Relaxed crystal structures

RbCdHfF7 (Cmcm), relaxed in r2SCAN:
{"group": "Cmcm", "cell": {"a": 6.804, "b": 11.068, "c": 8.503}, "sites": [["Rb", "4a", 0, 0, 0], ["Cd", "4c", 0, 0.3084, 0.25], ["Hf", "4c", 0, 0.6939, 0.25], ["F", "4c", 0, 0.5106, 0.25], ["F", "8f", 0, 0.2956, 0.5142], ["F", "8g", 0.1768, 0.8492, 0.25], ["F", "8g", 0.2058, 0.142, 0.25]]}

CdThF6 (P-6m2), relaxed in r2SCAN:
{"group": "P-6m2", "cell": {"a": 4.087, "c": 7.045}, "sites": [["Cd", "1c", "1/3", "2/3", 0], ["Th", "1f", "2/3", "1/3", 0.5], ["F", "1a", 0, 0, 0], ["F", "1b", 0, 0, 0.5], ["F", "2h", "1/3", "2/3", 0.335], ["F", "2i", "2/3", "1/3", 0.19]]}

PbCdF4 (P4/mmm), relaxed in r2SCAN:
{"group": "P4/mmm", "cell": {"a": 3.954, "c": 5.757}, "sites": [["Cd", "1a", 0, 0, 0], ["Pb", "1d", 0.5, 0.5, 0.5], ["F", "4i", 0, 0.5, 0.2288]]}

SrCdF4 (P4/mmm), relaxed in r2SCAN:
{"group": "P4/mmm", "cell": {"a": 3.942, "c": 5.615}, "sites": [["Cd", "1a", 0, 0, 0], ["Sr", "1d", 0.5, 0.5, 0.5], ["F", "4i", 0, 0.5, 0.2358]]}

PbCdF4 (P2/c), relaxed in r2SCAN:
{"group": "P2/c", "cell": {"a": 5.712, "b": 5.793, "c": 5.783, "beta": 95.46}, "sites": [["Pb", "2e", 0, 0.2357, 0.25], ["Cd", "2f", 0.5, 0.7029, 0.25], ["F", "4g", 0.2497, 0.0513, 0.5756], ["F", "4g", 0.2669, 0.4611, 0.9962]]}

Pb2CdF6 (C2/c), relaxed in r2SCAN:
{"group": "C2/c", "cell": {"a": 17.372, "b": 5.843, "c": 5.833, "beta": 93.74}, "sites": [["Cd", "4e", 0, 0.7002, 0.25], ["Pb", "8f", 0.1633, 0.2385, 0.2314], ["F", "8f", 0.9173, 0.0553, 0.5903], ["F", "8f", 0.9238, 0.4606, 0.0044], ["F", "8f", 0.2488, -0.0012, 0.0039]]}

Ba2CdF6 (Immm), relaxed in r2SCAN:
{"group": "Immm", "cell": {"a": 4.219, "b": 12.402, "c": 5.966}, "sites": [["Cd", "2a", 0, 0, 0], ["Ba", "4g", 0, 0.3373, 0], ["F", "4j", 0.5, 0, 0.2203], ["F", "8l", 0, 0.152, 0.2332]]}

Pb2CdF6 (P21/c), relaxed in r2SCAN:
{"group": "P2_1/c", "cell": {"a": 9.213, "b": 5.739, "c": 5.79, "beta": 106.47}, "sites": [["Cd", "2a", 0, 0, 0], ["Pb", "4e", 0.3272, 0.5041, 0.1941], ["F", "4e", 0.4996, 0.2485, 0.4784], ["F", "4e", 0.2229, 0.1431, 0.0173], ["F", "4e", 0.8951, 0.2936, 0.1674]]}
